Relaxed structures: Pna21 ZnSiN2(010) on C2/c BiVO4(010)

1 cell of ZnSiN2(010) on 1 of BiVO4(010), with [001] along [001]; the film is strained by +1.8% and −2.1% in the plane and +0.4% along its normal. The learned potential PET-MAD placed the film on the substrate, for up to three pairs of terminations. DFT then relaxed up to 6 Å on each side of the interface, with the rest of the substrate held and the rest of the film rigid, and the same atoms of each slab alone.

The interface (8 Bi, 24 N, 32 O, 12 Si, 8 V and 12 Zn atoms), relaxed in r2SCAN+rVV10:
96
Lattice="5.1104 0 0 0.0016 5.1177 0 0 0 56" pbc="T T F"
O 2.406 1.825 7.587
O 0.123 3.327 7.616
V 1.275 2.559 8.542
Bi 3.843 5.098 8.573
O 0.452 1.229 9.428
O 2.111 3.873 9.44
O 3.075 1.259 10.385
O 4.592 3.86 10.386
Bi 1.28 0.001 11.288
V 3.83 2.558 11.284
O 5.068 1.871 12.225
O 2.597 3.245 12.23
O 2.556 0.724 13.316
O 0.001 4.394 13.316
V 3.833 0 14.232
Bi 1.278 2.559 14.237
O 4.546 1.271 15.154
O 3.121 3.847 15.154
O 1.991 1.271 16.222
O 0.566 3.847 16.222
V 1.278 0 17.144
Bi 3.834 2.559 17.139
O 0.001 0.724 18.06
O 2.556 4.394 18.06
O 2.555 1.835 19.099
O 0.001 3.282 19.099
Bi 3.833 0 20.02
V 1.278 2.559 20.015
O 0.565 1.288 20.936
O 1.992 3.83 20.936
O 3.12 1.288 22.004
O 4.547 3.829 22.004
Bi 1.278 0 22.921
V 3.834 2.559 22.926
O 0 1.835 23.842
O 2.557 3.282 23.842
O 2.626 0.663 24.847
O 0.061 4.396 24.956
V 3.835 0.023 25.812
Bi 1.217 2.688 25.879
O 4.45 1.374 26.693
O 3.072 3.893 26.742
O 0.529 3.725 27.766
O 1.896 1.005 28.04
Bi 3.933 2.652 28.535
V 1.196 5.098 29.127
O 4.655 0.388 29.361
O 1.96 3.533 29.823
N 1.847 0.908 30.769
Si 1.378 2.554 31.046
Zn 3.832 0.813 31.107
N 4.761 2.66 31.144
N 2.198 3.198 32.431
Si 3.95 3.302 32.537
Zn 1.38 5.075 32.526
N 4.444 4.957 32.731
N 4.441 2.399 33.958
Si 3.942 0.745 34.14
Zn 1.377 2.502 34.132
N 2.195 0.638 34.284
N 4.751 0.087 35.526
Zn 3.935 3.343 35.697
Si 1.391 5.107 35.681
N 1.886 3.452 35.855
N 1.881 0.893 37.09
Zn 3.936 0.786 37.246
Si 1.389 2.549 37.259
N 4.754 2.646 37.426
N 2.197 3.203 38.651
Si 3.944 3.299 38.817
Zn 1.379 5.063 38.831
N 4.437 4.955 38.985
N 4.437 2.397 40.226
Si 3.943 0.741 40.395
Zn 1.38 2.505 40.381
N 2.196 0.643 40.559
N 4.751 0.086 41.786
Zn 3.937 3.344 41.964
Si 1.389 5.109 41.95
N 1.884 3.453 42.121
N 1.881 0.893 43.358
Zn 3.933 0.784 43.504
Si 1.386 2.549 43.529
N 4.748 2.643 43.684
N 2.189 3.192 44.928
Si 3.939 3.291 45.077
Zn 1.375 5.049 45.053
N 4.43 4.956 45.232
N 4.442 2.393 46.49
Si 3.964 0.745 46.662
Zn 1.37 2.46 46.724
N 2.212 0.656 46.829
Si 1.304 4.824 47.914
N 4.781 0.041 48.003
Zn 3.796 3.453 48.132
N 1.92 3.391 48.432

The strained slab of Pna21 ZnSiN2(010) alone (24 N, 12 Si and 12 Zn atoms), relaxed in r2SCAN+rVV10:
48
Lattice="5.1104 0 0 0.0016 5.1177 0 0 0 30.72" pbc="T T F"
N 1.91 0.813 6.526
Zn 3.792 0.87 6.827
Si 1.301 2.252 7.031
N 4.778 2.585 6.952
N 2.209 3.203 8.126
Zn 1.367 5.011 8.242
Si 3.963 3.291 8.293
N 4.444 4.941 8.471
N 4.426 2.388 9.728
Si 3.936 0.725 9.885
Zn 1.371 2.485 9.905
N 2.188 0.625 10.035
N 4.746 0.074 11.276
Si 1.385 5.098 11.43
Zn 3.93 3.332 11.457
N 1.881 3.442 11.607
N 1.876 0.88 12.844
Zn 3.931 0.774 13
Si 1.384 2.536 13.013
N 4.748 2.634 13.18
N 2.192 3.191 14.405
Si 3.939 3.287 14.571
Zn 1.374 5.051 14.585
N 4.431 4.943 14.739
N 4.432 2.384 15.98
Si 3.938 0.729 16.148
Zn 1.374 2.492 16.135
N 2.191 0.631 16.312
N 4.746 0.074 17.54
Zn 3.932 3.332 17.718
Si 1.383 5.096 17.704
N 1.878 3.441 17.874
N 1.876 0.88 19.112
Zn 3.928 0.772 19.258
Si 1.381 2.536 19.283
N 4.742 2.631 19.438
N 2.183 3.179 20.682
Si 3.933 3.279 20.831
Zn 1.37 5.037 20.807
N 4.425 4.943 20.986
N 4.437 2.381 22.244
Si 3.959 0.732 22.416
Zn 1.365 2.448 22.478
N 2.207 0.644 22.583
Si 1.299 4.811 23.668
N 4.776 0.029 23.757
Zn 3.791 3.441 23.886
N 1.914 3.379 24.185

The interface (8 Bi, 24 N, 32 O, 12 Si, 8 V and 12 Zn atoms), relaxed in r2SCAN+rVV10:
96
Lattice="5.1104 0 0 0.0016 5.1177 0 0 0 56" pbc="T T F"
O 2.406 1.825 7.57
O 0.123 3.327 7.599
V 1.275 2.559 8.525
Bi 3.843 5.098 8.556
O 0.452 1.229 9.411
O 2.111 3.873 9.422
O 3.075 1.259 10.368
O 4.592 3.86 10.368
Bi 1.28 0.001 11.271
V 3.83 2.558 11.267
O 5.068 1.871 12.208
O 2.597 3.245 12.213
O 2.556 0.724 13.299
O 0.001 4.394 13.299
V 3.833 0 14.215
Bi 1.278 2.559 14.22
O 4.546 1.271 15.137
O 3.121 3.847 15.137
O 1.991 1.271 16.205
O 0.566 3.847 16.205
V 1.278 0 17.127
Bi 3.834 2.559 17.122
O 0.001 0.724 18.043
O 2.556 4.394 18.043
O 2.555 1.835 19.081
O 0.001 3.282 19.081
Bi 3.833 0 20.002
V 1.278 2.559 19.997
O 0.565 1.288 20.919
O 1.992 3.83 20.919
O 3.12 1.288 21.987
O 4.547 3.829 21.987
Bi 1.278 0 22.904
V 3.834 2.559 22.909
O 0 1.835 23.825
O 2.557 3.282 23.825
O 2.584 0.732 24.776
O 0.069 4.362 24.896
V 3.828 0.047 25.729
Bi 1.233 2.653 25.765
O 4.475 1.344 26.626
O 3.063 3.985 26.675
O 0.524 3.789 27.773
O 1.847 1.03 28.189
Bi 3.876 2.64 28.711
V 1.041 4.965 28.989
O 4.577 0.398 29.419
O 2.01 3.596 29.851
N 4.692 2.807 30.847
N 1.825 1.06 31.143
Si 1.275 2.715 31.09
Zn 3.824 0.996 31.201
Zn 3.869 3.525 32.539
N 1.818 3.618 32.473
Si 1.343 0.169 32.586
N 4.71 0.249 32.795
N 2.148 0.822 33.985
Si 3.892 0.921 34.174
Zn 1.319 2.68 34.193
N 4.38 2.58 34.32
N 4.386 0.02 35.578
Zn 1.328 0.127 35.719
Si 3.892 3.479 35.734
N 2.145 3.384 35.903
N 4.7 2.826 37.126
Zn 3.881 0.966 37.306
Si 1.336 2.73 37.292
N 1.828 1.074 37.46
N 1.83 3.633 38.701
Si 1.336 0.171 38.87
Zn 3.883 3.525 38.856
N 4.699 0.268 39.034
N 2.144 0.826 40.261
Si 3.89 0.921 40.425
Zn 1.329 2.685 40.439
N 4.386 2.576 40.596
N 4.384 0.019 41.833
Zn 1.328 0.125 41.989
Si 3.893 3.481 42.002
N 2.147 3.383 42.169
N 4.7 2.826 43.394
Zn 3.879 0.969 43.562
Si 1.339 2.729 43.562
N 1.83 1.072 43.718
N 1.826 3.625 44.976
Si 1.335 0.169 45.125
Zn 3.877 3.546 45.081
N 4.692 0.288 45.287
N 2.14 0.817 46.525
Si 3.883 0.928 46.702
Zn 1.318 2.639 46.774
N 4.402 2.574 46.873
Si 3.657 3.644 47.973
N 4.402 0.027 48.084
Zn 1.213 5.028 48.142
N 2.116 3.375 48.442

The strained slab of Pna21 ZnSiN2(010) alone (24 N, 12 Si and 12 Zn atoms), relaxed in r2SCAN+rVV10:
48
Lattice="5.1104 0 0 0.0016 5.1177 0 0 0 30.72" pbc="T T F"
N 4.683 2.859 6.563
N 1.869 1.098 6.918
Zn 3.798 1.189 6.852
Si 1.12 2.596 7.017
N 1.867 3.662 8.126
Zn 3.894 3.599 8.227
Si 1.351 0.193 8.295
N 4.72 0.302 8.482
N 2.161 0.831 9.714
Si 3.911 0.951 9.877
Zn 1.345 2.691 9.921
N 4.403 2.613 10.031
N 4.407 0.049 11.286
Zn 1.345 0.151 11.438
Si 3.916 3.508 11.443
N 2.168 3.409 11.613
N 4.721 2.853 12.838
Zn 3.902 0.993 13.018
Si 1.357 2.757 13.004
N 1.849 1.101 13.172
N 1.851 3.66 14.413
Si 1.356 0.198 14.582
Zn 3.904 3.552 14.568
N 4.72 0.295 14.746
N 2.165 0.853 15.973
Si 3.911 0.948 16.137
Zn 1.35 2.712 16.151
N 4.407 2.603 16.308
N 4.405 0.046 17.545
Zn 1.349 0.152 17.701
Si 3.914 3.508 17.714
N 2.168 3.41 17.881
N 4.721 2.853 19.106
Zn 3.9 0.996 19.274
Si 1.36 2.756 19.274
N 1.851 1.099 19.43
N 1.847 3.652 20.688
Si 1.355 0.196 20.837
Zn 3.898 3.573 20.794
N 4.713 0.315 20.999
N 2.161 0.844 22.237
Si 3.904 0.955 22.414
Zn 1.339 2.666 22.486
N 4.423 2.601 22.585
Si 3.678 3.671 23.685
N 4.423 0.054 23.796
Zn 1.234 5.055 23.854
N 2.137 3.402 24.154

The interface (8 Bi, 24 N, 32 O, 12 Si, 8 V and 12 Zn atoms), relaxed in r2SCAN+rVV10:
96
Lattice="5.1104 0 0 0.0016 5.1177 0 0 0 56" pbc="T T F"
O 2.017 1.145 7.545
O 0.517 3.979 7.55
V 1.276 0.001 8.487
Bi 3.841 2.563 8.521
O 5.075 0.831 9.393
O 2.606 4.291 9.373
O 2.585 1.801 10.332
O 5.09 3.321 10.326
V 1.279 2.558 11.228
Bi 3.837 5.117 11.23
O 0.594 1.327 12.174
O 1.96 3.794 12.168
O 3.12 1.288 13.276
O 4.547 3.829 13.276
Bi 1.278 0 14.193
V 3.834 2.559 14.198
O 0 1.835 15.114
O 2.557 3.282 15.114
O 2.556 0.724 16.152
O 0.001 4.394 16.152
V 3.833 0 17.068
Bi 1.278 2.559 17.073
O 4.546 1.271 17.99
O 3.121 3.847 17.99
O 1.991 1.271 19.058
O 0.566 3.847 19.058
V 1.278 0 19.98
Bi 3.834 2.559 19.975
O 0.001 0.724 20.896
O 2.556 4.394 20.896
O 2.555 1.835 21.934
O 0.001 3.282 21.934
Bi 3.833 0 22.855
V 1.278 2.559 22.85
O 0.565 1.288 23.772
O 1.992 3.83 23.772
O 3.099 1.291 24.759
O 4.598 3.888 24.823
V 3.797 2.559 25.686
Bi 1.183 5.086 25.707
O 4.98 1.796 26.638
O 2.504 3.228 26.56
O 4.963 4.337 27.688
O 2.614 0.591 28.205
Bi 1.204 2.656 28.701
V 3.95 5.02 28.904
O 0.007 1.048 29.529
O 3.501 3.318 29.569
N 1.2 3.433 30.87
Si 2.883 3.599 31.115
Zn 0.377 0.079 31.236
N 3.445 0.077 31.244
N 3.462 2.637 32.425
Si 2.961 0.995 32.612
Zn 0.379 2.729 32.55
N 1.219 0.903 32.817
N 3.764 0.346 34.019
Si 0.399 0.235 34.196
Zn 2.947 3.599 34.183
N 0.893 3.691 34.33
N 0.895 1.14 35.596
Zn 2.944 1.038 35.74
Si 0.399 2.798 35.746
N 3.761 2.9 35.909
N 1.206 3.454 37.138
Zn 0.386 0.196 37.318
Si 2.952 3.55 37.304
N 3.443 0.088 37.472
N 3.446 2.647 38.713
Si 2.951 0.991 38.882
Zn 0.388 2.755 38.869
N 1.205 0.894 39.046
N 3.759 0.337 40.273
Si 0.395 0.241 40.438
Zn 2.945 3.595 40.451
N 0.892 3.704 40.608
N 0.89 1.143 41.846
Zn 2.944 1.037 42.002
Si 0.398 2.799 42.014
N 3.762 2.897 42.181
N 1.206 3.454 43.407
Zn 0.384 0.193 43.574
Si 2.955 3.55 43.574
N 3.445 0.09 43.73
N 3.442 2.655 44.989
Si 2.95 0.994 45.137
Zn 0.382 2.734 45.094
N 1.198 0.875 45.299
N 3.756 0.345 46.537
Si 0.388 0.234 46.715
Zn 2.934 3.641 46.786
N 0.908 3.706 46.885
Si 0.162 2.636 47.985
N 0.908 1.135 48.096
Zn 2.828 1.252 48.155
N 3.731 2.905 48.454
